Relaxed structures from a DFT study of an extra F atom in amorphous WSi2

They can include metastable forms, forms that only their symmetry keeps from distorting, and reference structures, such as a clean host or a free molecule. Many lattices were held, and may come from another functional. Learned potentials proposed many of the starting structures, and made any amorphous part.

A cell of the glass with one added F atom (1 F, 72 Si and 36 W atoms), relaxed in r2SCAN:
109
Lattice="11.4671 0.0241 0.0447 0.0233 11.587 -0.0918 0.0459 -0.0916 11.9189" pbc="T T T"
W 7.484 4.068 0.236
Si 7.816 7.179 0.176
Si 5.231 2.538 0.341
Si 0.802 11.028 0.298
Si 3.967 10.029 0.521
W 10.193 3.196 0.734
Si 5.462 7.277 0.667
Si 3.422 0.918 0.847
Si 0.233 5.589 0.759
Si 7.876 1.771 1.133
Si 3.119 7.715 1.075
Si 0.677 8.05 1.251
W 5.742 0.116 1.468
W 1.106 1.625 1.6
Si 2.492 3.714 1.662
Si 10.413 10.191 1.766
Si 9.216 5.381 1.877
Si 7.357 9.684 1.947
W 9.266 7.966 2.085
Si 5.917 3.867 2.302
F 9.565 11.529 2.406
W 6.75 6.139 2.455
W 1.895 6.104 2.621
W 5.032 8.952 2.585
Si 10.335 1.797 2.854
W 11.386 4.171 2.997
W 4.077 2.212 3.055
Si 4.335 6.626 3.118
W 8.328 3.301 3.166
Si 1.128 11.398 3.177
Si 6.619 1.48 3.307
W 0.325 9.013 3.457
Si 10.69 6.61 3.562
Si 4.699 11.266 3.627
Si 3.528 4.409 3.824
Si 2.787 9.654 3.75
Si 1.735 2.361 3.912
Si 7.327 8.127 3.862
Si 9.414 9.33 4.341
W 7.128 10.799 4.296
Si 8.325 5.44 4.577
Si 1.347 4.722 4.838
Si 8.608 1.218 4.903
Si 5.723 5.55 4.923
Si 6.312 3.294 4.964
Si 1.028 7.099 4.971
Si 4.284 8.293 5.028
Si 10.462 3.03 5.098
W 2.733 0.268 5.157
Si 0.301 10.843 5.459
Si 4.214 2.179 5.621
W 3.331 6.077 5.701
W 10.512 5.566 5.803
Si 6.636 9.069 6.015
Si 5.502 0.192 6.066
Si 1.122 2.005 6.217
W 1.994 8.931 6.223
W 8.368 3.357 6.32
Si 9.316 8.065 6.31
Si 8.558 10.733 6.382
W 7.35 6.515 6.605
W 10.304 1.009 6.848
Si 3.846 3.829 7.103
Si 1.021 4.373 7.094
Si 3.784 10.573 7.085
Si 11.497 7.463 7.265
W 4.859 8.317 7.473
W 1.604 0.075 7.729
Si 4.906 5.914 7.718
W 10.68 9.857 7.73
Si 9.072 5.172 7.773
W 5.787 2.244 7.89
Si 2.69 7.309 8.002
Si 8.103 1.517 8.068
Si 6.858 4.508 8.243
W 7.752 9.13 8.252
Si 6.146 11.105 8.333
Si 10.035 3.085 8.484
Si 3.481 1.503 8.743
Si 1.441 9.424 8.699
W 1.048 2.505 8.758
W 2.619 5.045 8.857
W 11.135 5.481 8.936
Si 9.881 7.894 9.08
Si 8.898 11.176 9.142
Si 11.096 0.493 9.307
Si 6.217 7.677 9.528
Si 4.643 3.77 9.56
W 8.162 6.208 9.738
Si 4.388 9.507 9.84
Si 2.656 11.204 9.959
Si 6.752 2.31 10.245
Si 1.337 6.786 10.227
Si 11.007 9.652 10.345
W 5.053 0.487 10.484
Si 9.056 2.385 10.546
W 4 7.013 10.576
Si 0.719 4.148 10.736
Si 5.991 5.336 10.654
W 2.858 2.69 11.04
Si 0.44 1.847 11.139
Si 9.782 4.937 11.052
W 1.969 9.063 11.114
Si 7.464 11.509 11.274
W 10.527 7.354 11.401
W 9.984 0.237 11.521
W 6.306 9.309 11.521
Si 2.814 5.12 11.647
Si 8.941 9.4 11.818

A cell of the glass with one added F atom (1 F, 72 Si and 36 W atoms), relaxed in r2SCAN:
109
Lattice="11.4671 0.0241 0.0447 0.0233 11.587 -0.0918 0.0459 -0.0916 11.9189" pbc="T T T"
Si 7.794 7.179 0.133
W 7.454 4.044 0.197
Si 5.232 2.515 0.346
Si 0.751 11.082 0.293
Si 3.944 10.055 0.54
W 10.211 3.137 0.735
Si 5.449 7.276 0.673
Si 0.282 5.577 0.784
Si 3.445 0.922 0.944
Si 7.931 1.775 1.098
Si 3.112 7.72 1.071
Si 0.671 8.022 1.262
W 5.741 0.102 1.554
W 1.188 1.667 1.666
Si 2.575 3.747 1.711
Si 10.457 10.158 1.727
Si 9.272 5.397 1.812
Si 7.361 9.665 1.881
W 9.267 7.968 2.053
Si 5.912 3.903 2.215
F 9.548 11.488 2.219
W 6.777 6.146 2.435
W 5.03 8.978 2.581
W 1.926 6.131 2.652
Si 10.432 1.837 2.903
W 11.398 4.205 3.032
W 8.369 3.342 3.114
Si 4.36 6.638 3.114
Si 1.063 11.358 3.111
Si 6.731 1.467 3.249
W 4.159 2.253 3.168
W 0.316 8.987 3.466
Si 10.665 6.626 3.576
Si 2.769 9.68 3.722
Si 7.326 8.146 3.812
Si 3.533 4.435 3.911
Si 4.758 11.257 3.85
Si 1.771 2.454 3.959
W 7.23 10.79 4.224
Si 9.43 9.309 4.359
Si 6.2 3.333 4.629
Si 8.291 5.475 4.567
Si 8.857 1.162 4.728
Si 1.351 4.765 4.88
Si 5.728 5.603 4.957
Si 1.02 7.116 4.995
Si 4.272 8.331 5.005
W 2.618 0.28 5.11
Si 10.453 3.093 5.149
Si 0.249 10.821 5.451
W 3.345 6.126 5.739
Si 4.222 1.993 5.784
W 10.47 5.567 5.813
Si 6.608 1.064 5.859
Si 6.67 9.097 5.967
Si 1.108 2.026 6.24
W 8.212 3.259 6.198
W 1.987 8.977 6.226
Si 9.304 8.041 6.318
Si 8.535 10.742 6.437
W 7.32 6.513 6.657
W 10.287 1.022 6.844
Si 3.821 10.752 6.854
Si 3.877 3.861 7.067
Si 1.015 4.353 7.121
Si 11.485 7.442 7.287
W 4.856 8.475 7.433
W 1.549 0.059 7.71
W 10.675 9.835 7.73
Si 9.016 5.045 7.751
Si 4.87 6.017 7.824
W 5.736 2.093 7.954
Si 2.708 7.363 8
Si 8.094 1.411 8.081
Si 6.764 4.44 8.216
W 7.736 9.093 8.256
Si 5.94 10.919 8.367
Si 10.02 3.009 8.494
Si 1.441 9.43 8.717
Si 3.448 1.431 8.764
W 1.04 2.472 8.784
W 2.624 5.08 8.847
W 11.098 5.43 8.939
Si 9.856 7.86 9.085
Si 8.845 11.094 9.18
Si 11.033 0.483 9.294
Si 4.584 3.723 9.546
Si 6.197 7.646 9.511
W 8.136 6.143 9.707
Si 4.301 9.511 9.897
Si 2.562 11.252 10.008
Si 1.313 6.786 10.219
Si 6.709 2.243 10.278
Si 10.98 9.629 10.335
W 5.001 0.427 10.577
Si 9.025 2.365 10.554
Si 5.955 5.295 10.623
W 3.997 7.017 10.579
Si 0.673 4.08 10.77
W 2.847 2.641 11.062
Si 9.762 4.905 11.072
W 1.928 9.071 11.138
Si 0.439 1.732 11.215
Si 7.409 11.492 11.334
W 10.509 7.314 11.408
W 9.897 0.199 11.468
W 6.274 9.292 11.512
Si 2.788 5.11 11.63
Si 8.914 9.375 11.777

A cell of the glass with one added F atom (1 F, 72 Si and 36 W atoms), relaxed in r2SCAN:
109
Lattice="11.6974 -0.0745 -0.1425 -0.0746 11.8536 -0.1595 -0.1432 -0.1586 11.5846" pbc="T T T"
W 6.987 0.371 -0.086
Si 1.582 11.405 -0.113
W 10.693 3.047 -0.034
W 3.958 10.609 -0.009
W 4.409 4.18 0.135
W 1.528 5.333 0.208
Si 6.362 5.676 0.257
W 11.559 7.895 0.272
Si 6.697 3.032 0.361
Si 10.515 10.227 0.496
W 5.593 8.011 0.597
Si 9.217 1.084 0.849
W 3.009 1.544 1.035
W 8.605 6.592 1.102
W 2.649 8.131 1.248
Si 7.676 9.065 1.235
Si 10.892 5.37 1.273
Si 1.14 3.041 1.39
Si 5.145 0.448 1.718
W 0.064 0.531 1.666
Si 8.737 3.922 1.655
Si 4.083 6.108 1.808
Si 4.917 2.802 2.173
Si 9.961 8.422 2.205
Si 4.65 9.449 2.301
Si 0.617 9.775 2.3
Si 10.62 2.48 2.421
W 8.772 10.943 2.39
W 2.726 11.129 2.394
W 7.272 1.775 2.462
Si 1.277 6.354 2.495
W 2.842 4.108 2.832
Si 6.513 7.205 2.753
Si 6.491 11.123 3.337
Si 1.707 1.47 3.367
Si 10.836 11.7 3.609
Si 8.342 5.892 3.684
W 10.831 6.236 3.74
Si 2.814 8.25 3.725
Si 6.723 3.637 4.026
Si 5.316 5.558 4.011
W 9.316 3.548 4.151
Si 0.552 4.261 4.27
Si 8.219 9.356 4.277
W 10.697 9.301 4.4
Si 8.582 0.986 4.478
Si 4.048 2.839 4.648
Si 2.732 5.921 4.638
Si 1.604 10.277 4.582
W 4.505 9.995 4.738
Si 3.461 0.464 4.775
W 5.912 1.297 4.86
Si 11.019 2.059 5.245
Si 0.837 7.742 5.225
W 6.801 7.516 5.261
Si 4.384 7.493 5.493
Si 9.339 7.457 5.514
W 1.793 2.483 5.717
Si 10.15 5.155 6.003
Si 9.333 10.882 5.995
Si 7.807 2.997 6.066
Si 6.678 9.915 6.105
W 0.007 11.741 6.088
F 4.391 4.448 6.338
W 1.102 5.58 6.503
Si 5.084 11.625 6.669
Si 11.102 9.239 6.846
W 2.526 11.345 6.798
Si 6.457 5.642 6.887
W 7.702 0.655 7.028
Si 5.571 2.263 7.079
Si 3.6 9.161 7.093
Si 2.982 4.198 7.303
Si 10.146 1.376 7.423
Si -0.046 3.589 7.441
Si 3.322 6.751 7.549
Si 3.41 1.74 7.72
W 8.578 6.546 7.832
Si 6.404 8.106 7.806
Si 11.093 6.614 7.946
Si 0.999 1.48 7.951
W 1.379 8.263 8.111
W 7.092 3.688 8.331
Si 9.51 4.209 8.251
W 10.045 10.909 8.428
Si 8.658 8.892 8.607
W 6.749 10.654 8.551
Si 0.855 10.821 8.557
Si 4.216 10.914 8.943
Si 4.525 3.792 9.204
Si 6.521 1.345 9.276
W 4.395 8.434 9.321
W 5.513 6.024 9.4
W 8.964 1.109 9.705
Si 11.358 9.083 9.724
W 2.464 0.706 9.775
Si 0.257 3.857 9.772
Si 0.849 6.69 9.952
Si 7.836 5.762 10.142
Si 11.527 0.873 10.332
W 10.3 5.473 10.316
Si 8.439 3.484 10.512
Si 2.069 8.943 10.539
Si 8.607 10.518 10.522
Si 2.293 2.992 10.673
Si 9.204 7.829 10.688
Si 6.094 9.714 10.784
Si 4.652 1.471 10.852
Si 3.418 6.482 10.928

A cell of the glass after its guest was taken out (72 Si and 36 W atoms), relaxed in r2SCAN:
108
Lattice="11.6974 -0.0745 -0.1425 -0.0746 11.8536 -0.1595 -0.1432 -0.1586 11.5846" pbc="T T T"
W 10.668 3.053 -0.06
Si 1.585 11.413 -0.098
W 3.958 10.614 0.007
W 4.404 4.202 0.104
W 1.525 5.318 0.193
Si 6.407 5.641 0.232
W 11.57 7.886 0.268
Si 6.662 3.024 0.355
Si 10.503 10.203 0.479
W 5.575 7.957 0.666
Si 9.194 1.07 0.823
W 3.003 1.556 1.041
W 8.606 6.578 1.129
Si 10.881 5.351 1.26
W 2.612 8.14 1.267
Si 7.657 9.005 1.322
Si 1.096 3.006 1.358
Si 8.706 3.918 1.644
W 0.044 0.518 1.654
Si 5.131 0.472 1.74
Si 3.908 6.07 1.797
Si 4.897 2.843 2.197
Si 9.975 8.408 2.211
Si 4.613 9.437 2.326
Si 0.617 9.783 2.313
Si 10.573 2.457 2.394
W 8.755 10.943 2.376
W 2.73 11.149 2.404
W 7.273 1.792 2.458
Si 1.265 6.314 2.492
W 2.771 4.058 2.802
Si 6.442 7.146 2.854
Si 1.696 1.475 3.343
Si 6.467 11.148 3.331
Si 10.826 11.692 3.596
Si 8.351 5.91 3.699
W 10.838 6.241 3.728
Si 2.817 8.221 3.751
W 9.329 3.549 4.146
Si 6.751 3.612 4.053
Si 0.566 4.283 4.243
Si 8.234 9.379 4.271
Si 5.458 5.547 4.434
W 10.713 9.304 4.397
Si 8.576 0.968 4.462
Si 1.619 10.314 4.591
Si 2.976 5.787 4.657
W 4.462 10.064 4.749
Si 3.449 0.561 4.788
Si 4.096 3.045 4.799
W 5.902 1.29 4.873
Si 11.009 2.059 5.216
Si 0.872 7.728 5.169
W 6.854 7.607 5.3
Si 9.366 7.459 5.509
Si 4.42 7.609 5.505
W 1.756 2.484 5.704
Si 10.197 5.154 5.972
Si 9.327 10.862 6.006
Si 7.864 2.923 6.058
Si 6.663 9.991 6.122
W -0.018 11.75 6.085
W 1.176 5.584 6.482
Si 5.068 11.701 6.697
Si 11.139 9.223 6.839
W 2.514 11.358 6.811
Si 6.336 5.621 6.876
W 7.681 0.619 7.025
Si 5.449 2.512 6.951
Si 3.204 4.156 6.997
Si 3.601 9.191 7.13
Si 10.128 1.359 7.43
Si 0.047 3.621 7.442
Si 3.453 6.702 7.531
Si 3.384 1.739 7.737
W 8.545 6.489 7.769
Si 6.411 8.139 7.808
Si 11.091 6.583 7.922
Si 0.978 1.464 7.952
W 1.409 8.198 8.085
Si 9.536 4.183 8.234
W 7.109 3.646 8.28
W 10.031 10.865 8.422
Si 8.65 8.842 8.642
W 6.729 10.65 8.599
Si 0.844 10.788 8.558
Si 4.204 10.937 8.957
Si 4.55 3.883 9.093
Si 6.508 1.355 9.252
W 4.411 8.458 9.341
W 5.52 6.08 9.403
W 8.968 1.1 9.687
Si 11.357 9.023 9.678
W 2.439 0.698 9.776
Si 0.266 3.852 9.777
Si 0.849 6.671 9.944
Si 7.844 5.714 10.078
Si 11.517 0.877 10.318
W 10.291 5.48 10.303
Si 8.392 3.457 10.503
Si 2.077 8.93 10.535
Si 8.583 10.53 10.522
Si 2.317 2.983 10.655
Si 9.19 7.824 10.74
Si 4.629 1.46 10.852
Si 3.407 6.502 10.928
Si 6.097 9.686 10.86
W 6.807 0.221 11.486

A cell of the glass with one added F atom (1 F, 72 Si and 36 W atoms), relaxed in r2SCAN:
109
Lattice="11.6505 0.2769 -0.0096 0.2803 11.5556 -0.0369 -0.0101 -0.035 11.7562" pbc="T T T"
Si 7.902 1.043 0.071
Si 10.364 0.644 0.152
Si 2.444 9.573 0.274
Si 5.788 4.017 0.591
Si 5.051 10.939 0.599
W 11.508 2.965 0.826
Si 11.396 9.615 0.83
W 3.194 3.205 0.913
Si 10.208 5.057 0.928
Si 8.655 7.546 0.865
Si 8.985 3.016 1.043
Si 1.224 4.874 1.024
W 4.242 6.042 1.18
W 1.112 11.456 1.212
W 7.792 5.182 1.411
W 6.979 9.392 1.351
W 11.334 7.101 1.548
Si 9.268 10.359 1.551
Si 5.324 1.923 1.924
Si 7.03 0.183 1.976
Si 3.211 0.68 2.004
Si 2.211 7.417 1.966
Si 4.629 8.504 2.201
Si 6.448 6.987 2.494
W 9.514 1.262 2.707
Si 1.464 2.334 2.686
Si 2.307 9.804 2.778
W 5.525 4.197 2.988
Si 10.32 8.643 2.998
Si 3.128 4.857 3.201
Si 7.982 3.353 3.3
Si 10.886 3.61 3.251
Si 9.64 5.693 3.283
Si 11.667 10.881 3.356
Si 0.852 5.622 3.456
Si 6.104 10.24 3.61
W 3.818 2.406 3.925
W 8.671 10.119 3.984
W 6.569 1.239 4.12
W 0.959 8.061 4.056
W 1.908 0.389 4.211
W 7.317 5.576 4.47
Si 11.29 1.607 4.645
W 3.932 9.395 4.657
W 1.379 3.589 4.847
Si 3.051 7.051 4.861
Si 5.432 7.302 4.972
Si 7.983 7.936 5.01
Si 9.029 0.755 5.14
Si 4.356 0.305 5.252
Si 10.32 8.463 5.393
Si 6.107 3.329 5.509
W 4.304 5.038 5.546
Si 0.24 5.994 5.753
Si 7.251 10.995 5.773
Si 8.52 3.858 5.899
W 11.478 10.618 5.884
Si 10.848 3.891 6.087
W 9.461 6.188 6.311
Si 1.782 8.754 6.259
Si 3.22 2.766 6.403
Si 5.488 9.259 6.549
Si 2.331 11.064 6.483
Si 2.252 5.546 6.824
W 0.618 1.674 6.928
W 7.592 1.72 7
W 6.749 7.211 7.201
Si 9.359 10.983 7.198
W 3.664 7.672 7.365
Si 5.25 0.614 7.469
Si 9.919 2.09 7.888
Si 4.859 5.525 7.885
Si 8.913 8.187 7.935
Si 11.336 9.052 7.967
W 7.201 10.27 8.1
F 1.979 4.718 8.21
Si 11.515 11.51 8.199
Si 10.862 6.461 8.329
Si 6.62 3.41 8.485
W 9.025 4.398 8.484
Si 4.015 2.347 8.687
Si 11.666 3.593 8.74
Si 2.298 0.346 8.769
Si 1.602 7.715 8.846
Si 5.359 8.774 8.947
Si 6.925 5.72 9.211
Si 6.742 1.091 9.455
Si 3.055 9.562 9.491
W 9.105 0.448 9.665
Si 3.828 6.788 9.792
Si 9.505 9.564 9.861
W 4.824 11.518 9.874
W 0.336 1.069 10.105
W 4.882 4.362 10.072
W 7.552 8.026 10.151
W 0.461 9.753 10.203
Si 9.995 2.93 10.431
W 11.374 5.403 10.507
Si 1.471 3.074 10.805
W 7.506 3.185 10.797
Si 8.799 5.711 10.773
Si 6.855 10.31 10.768
Si 2.69 5.025 10.864
Si 10.987 7.822 10.899
Si 5.03 2.01 11.127
Si 2.578 0.922 11.335
W 1.827 7.214 11.318
W 4.65 8.619 11.327
Si 6.108 6.453 11.427

A cell of the glass after its guest was taken out (72 Si and 36 W atoms), relaxed in r2SCAN:
108
Lattice="11.6505 0.2769 -0.0096 0.2803 11.5556 -0.0369 -0.0101 -0.035 11.7562" pbc="T T T"
Si 10.372 0.684 0.131
Si 7.905 1.061 0.066
Si 2.438 9.571 0.273
Si 5.79 4.028 0.592
Si 5.046 10.946 0.601
W 11.516 2.987 0.807
Si 11.375 9.625 0.825
W 3.195 3.21 0.907
Si 10.218 5.074 0.924
Si 8.657 7.555 0.872
Si 8.992 3.028 1.029
Si 1.261 4.909 1.009
W 4.212 6.037 1.172
W 1.106 11.459 1.196
W 7.797 5.191 1.404
W 6.969 9.396 1.354
W 11.336 7.113 1.546
Si 9.257 10.366 1.553
Si 5.309 1.926 1.933
Si 7.019 0.192 1.968
Si 3.2 0.691 2.006
Si 2.214 7.434 1.974
Si 4.618 8.494 2.214
Si 6.434 6.978 2.494
W 9.508 1.259 2.687
Si 1.463 2.346 2.669
Si 2.3 9.81 2.78
W 5.514 4.194 2.997
Si 10.32 8.651 2.994
Si 10.884 3.614 3.225
Si 3.131 4.881 3.216
Si 7.981 3.358 3.288
Si 9.644 5.694 3.301
Si 0.854 5.637 3.434
Si 11.661 10.886 3.354
Si 6.098 10.232 3.618
W 3.808 2.408 3.954
W 8.67 10.119 3.987
W 6.565 1.243 4.126
W 0.957 8.072 4.063
W 1.893 0.4 4.213
W 7.302 5.579 4.466
Si 11.286 1.621 4.634
W 3.925 9.37 4.665
W 1.355 3.603 4.818
Si 2.964 6.995 4.991
Si 5.386 7.269 4.986
Si 7.987 7.924 4.995
Si 9.034 0.757 5.135
Si 4.351 0.277 5.249
Si 10.322 8.46 5.382
Si 6.1 3.328 5.522
W 4.28 5.004 5.567
Si 0.272 5.962 5.721
Si 7.249 10.995 5.783
Si 8.508 3.867 5.884
W 11.481 10.608 5.888
Si 10.831 3.864 6.053
W 9.494 6.181 6.296
Si 1.782 8.757 6.293
Si 3.137 2.814 6.465
Si 2.339 11.056 6.471
Si 5.489 9.223 6.557
W 0.632 1.676 6.927
W 7.606 1.729 7.003
Si 2.165 5.313 6.99
W 6.781 7.183 7.203
Si 9.36 10.998 7.195
W 3.664 7.66 7.403
Si 5.264 0.615 7.463
Si 9.958 2.133 7.943
Si 4.853 5.524 7.897
Si 8.93 8.157 7.955
Si 11.328 9.041 7.964
W 7.21 10.259 8.112
Si 11.519 11.502 8.192
Si 10.996 6.436 8.257
Si 6.619 3.419 8.473
W 9.037 4.44 8.466
Si 4.032 2.339 8.69
Si 0.151 3.393 8.692
Si 2.3 0.323 8.766
Si 1.582 7.669 8.85
Si 5.366 8.771 8.95
Si 6.923 5.716 9.233
Si 6.748 1.101 9.454
Si 3.051 9.54 9.47
W 9.111 0.463 9.661
Si 3.841 6.794 9.813
Si 9.498 9.577 9.857
W 4.826 11.525 9.874
W 0.333 1.09 10.072
W 4.875 4.361 10.068
W 7.561 8.024 10.164
W 0.442 9.745 10.197
Si 10.023 2.996 10.399
W 11.395 5.409 10.475
Si 1.493 3.06 10.799
W 7.514 3.207 10.786
Si 2.654 5.021 10.779
Si 8.82 5.725 10.761
Si 6.852 10.316 10.767
Si 10.973 7.818 10.896
Si 5.037 2.013 11.134
Si 2.576 0.916 11.325
W 1.822 7.206 11.329
W 4.647 8.626 11.333
Si 6.106 6.458 11.447

A cell of the glass after its guest was taken out (72 Si and 36 W atoms), relaxed in r2SCAN:
108
Lattice="11.6505 0.2769 -0.0096 0.2803 11.5556 -0.0369 -0.0101 -0.035 11.7562" pbc="T T T"
Si 10.34 0.672 0.146
Si 7.882 1.072 0.065
Si 2.438 9.561 0.29
Si 5.778 4.012 0.6
Si 5.058 10.946 0.571
W 11.509 2.984 0.766
Si 11.362 9.626 0.818
W 3.158 3.208 0.865
Si 10.202 5.074 0.935
Si 8.648 7.554 0.892
Si 8.982 3.027 1.015
Si 1.202 4.894 0.975
W 4.224 6.037 1.18
W 1.096 11.457 1.193
W 7.78 5.189 1.42
W 6.952 9.393 1.35
W 11.326 7.11 1.547
Si 9.239 10.359 1.548
Si 5.299 1.915 1.92
Si 7.01 0.189 1.97
Si 3.197 0.674 1.984
Si 2.201 7.419 1.971
Si 4.607 8.497 2.221
Si 6.414 6.973 2.514
Si 1.445 2.326 2.641
W 9.499 1.264 2.681
Si 2.295 9.796 2.793
W 5.492 4.177 2.999
Si 10.323 8.663 2.996
Si 10.869 3.587 3.218
Si 3.103 4.848 3.203
Si 7.961 3.345 3.283
Si 9.618 5.671 3.303
Si 0.827 5.622 3.432
Si 11.657 10.883 3.357
Si 6.09 10.223 3.62
W 3.793 2.372 3.923
W 8.658 10.122 3.981
W 6.551 1.23 4.128
W 0.948 8.05 4.075
W 1.895 0.39 4.205
W 7.271 5.56 4.47
Si 11.292 1.634 4.678
W 3.921 9.359 4.69
W 1.321 3.582 4.801
Si 2.975 6.985 4.962
Si 7.955 7.928 4.978
Si 9.036 0.774 5.132
Si 5.376 7.228 5.058
Si 4.351 0.271 5.25
Si 10.299 8.467 5.378
Si 6.076 3.312 5.519
W 4.201 4.948 5.57
Si 0.241 5.947 5.73
Si 7.252 11.007 5.788
Si 8.501 3.84 5.87
W 11.481 10.603 5.883
Si 10.818 3.84 6.134
W 9.424 6.192 6.284
Si 1.782 8.734 6.296
Si 3.131 2.726 6.421
Si 2.334 11.038 6.47
Si 5.505 9.221 6.563
W 0.685 1.696 6.997
W 7.611 1.722 7.022
Si 2.163 5.29 7.015
Si 9.363 11.052 7.186
W 6.836 7.202 7.264
Si 5.277 0.633 7.45
W 3.677 7.624 7.384
Si 4.891 5.505 7.871
Si 8.95 8.209 7.948
Si 11.335 9.027 7.959
Si 10.09 2.245 8.129
W 7.229 10.256 8.107
Si 10.967 6.373 8.228
Si 11.504 11.484 8.186
W 8.952 4.494 8.443
Si 6.604 3.424 8.471
Si 0.945 3.798 8.473
Si 4.038 2.334 8.693
Si 2.269 0.285 8.8
Si 1.582 7.646 8.836
Si 5.364 8.781 8.952
Si 6.894 5.719 9.276
Si 6.746 1.125 9.44
Si 3.044 9.513 9.473
W 9.087 0.431 9.676
Si 3.841 6.777 9.8
Si 9.494 9.566 9.882
W 4.827 11.52 9.859
W 0.264 1.057 10.077
W 4.876 4.356 10.081
W 7.546 8.037 10.178
W 0.448 9.738 10.191
Si 10.041 3.131 10.369
W 11.35 5.423 10.45
Si 1.475 3.061 10.72
W 7.504 3.22 10.787
Si 8.806 5.737 10.78
Si 6.958 10.39 10.76
Si 2.703 5.031 10.864
Si 10.962 7.811 10.895
Si 5.033 2.001 11.136
Si 2.555 0.913 11.302
W 1.82 7.203 11.319
W 4.637 8.621 11.327
Si 6.124 6.484 11.491

A cell of the glass after its guest was taken out (72 Si and 36 W atoms), relaxed in r2SCAN:
108
Lattice="11.6505 0.2769 -0.0096 0.2803 11.5556 -0.0369 -0.0101 -0.035 11.7562" pbc="T T T"
Si 10.435 0.746 0.11
Si 7.959 1.054 0.109
Si 6.267 6.796 0.126
Si 2.384 9.539 0.288
Si 5.723 4.183 0.522
Si 5.064 10.922 0.642
W 11.644 3.063 0.734
Si 1.534 5.018 0.806
Si 11.358 9.63 0.835
Si 10.268 5.072 0.918
Si 8.756 7.52 0.909
Si 9.046 3.024 1.007
W 3.321 3.109 0.996
W 4.038 6.006 1.103
W 1.116 11.456 1.239
W 7.845 5.165 1.438
W 6.964 9.269 1.364
W 11.358 7.108 1.536
Si 9.241 10.332 1.543
Si 5.358 1.89 1.924
Si 2.138 7.466 1.911
Si 7.279 11.675 1.91
Si 3.224 0.626 2.044
Si 4.566 8.459 2.247
Si 1.509 2.326 2.65
Si 6.255 6.823 2.577
W 9.546 1.244 2.666
Si 2.3 9.775 2.801
W 5.549 4.147 2.987
Si 10.33 8.634 3.006
Si 10.933 3.611 3.19
Si 3.161 4.855 3.245
Si 8.008 3.311 3.281
Si 9.659 5.683 3.304
Si 0.856 5.631 3.436
Si 11.676 10.873 3.369
Si 6.097 10.183 3.627
W 3.831 2.367 3.972
W 8.647 10.101 3.967
W 6.56 1.206 4.103
W 0.941 8.063 4.109
W 1.927 0.374 4.233
W 7.285 5.535 4.477
Si 11.305 1.621 4.635
W 3.931 9.355 4.696
W 1.358 3.576 4.791
Si 2.988 7 4.945
Si 7.932 7.922 5.002
Si 9.038 0.751 5.117
Si 5.395 7.249 5.088
Si 4.378 0.25 5.27
Si 10.295 8.488 5.389
Si 6.082 3.317 5.511
W 4.248 4.996 5.59
Si 0.276 5.982 5.789
Si 7.274 10.99 5.795
Si 8.519 3.842 5.886
W 11.463 10.652 5.898
Si 10.851 3.918 6.066
W 9.407 6.213 6.252
Si 1.798 8.77 6.299
Si 3.161 2.783 6.427
Si 2.315 11.069 6.52
Si 5.538 9.226 6.585
W 0.638 1.728 6.929
W 7.596 1.74 7.005
Si 2.231 5.482 7.05
Si 9.373 11.07 7.226
W 6.821 7.125 7.307
W 3.746 7.681 7.375
Si 5.281 0.579 7.48
Si 9.919 2.174 7.895
Si 4.846 5.507 7.932
Si 8.943 8.202 7.944
Si 11.328 9.099 7.974
W 7.239 10.249 8.126
Si 11.538 11.584 8.224
Si 10.828 6.477 8.256
Si 6.508 3.391 8.509
W 8.946 4.45 8.487
Si 3.961 2.21 8.671
Si 0.08 3.376 8.716
Si 2.304 0.312 8.806
Si 1.638 7.813 8.768
Si 5.371 8.761 8.996
Si 2.111 5.195 9.425
Si 6.774 5.654 9.423
Si 6.757 1.079 9.48
Si 3.061 9.552 9.534
W 9.133 0.502 9.675
Si 9.474 9.609 9.877
W 4.855 11.459 9.909
W 4.611 4.234 10.043
Si 3.923 6.685 9.996
W 0.403 1.197 10.106
W 7.562 7.991 10.154
W 0.416 9.798 10.209
Si 9.996 3.006 10.38
W 11.392 5.455 10.431
Si 1.877 3.15 10.717
W 7.466 3.212 10.807
Si 8.787 5.71 10.786
Si 6.86 10.264 10.817
Si 10.933 7.844 10.889
Si 5.079 1.98 11.161
W 1.79 7.185 11.189
Si 2.611 0.897 11.389
W 4.62 8.644 11.384
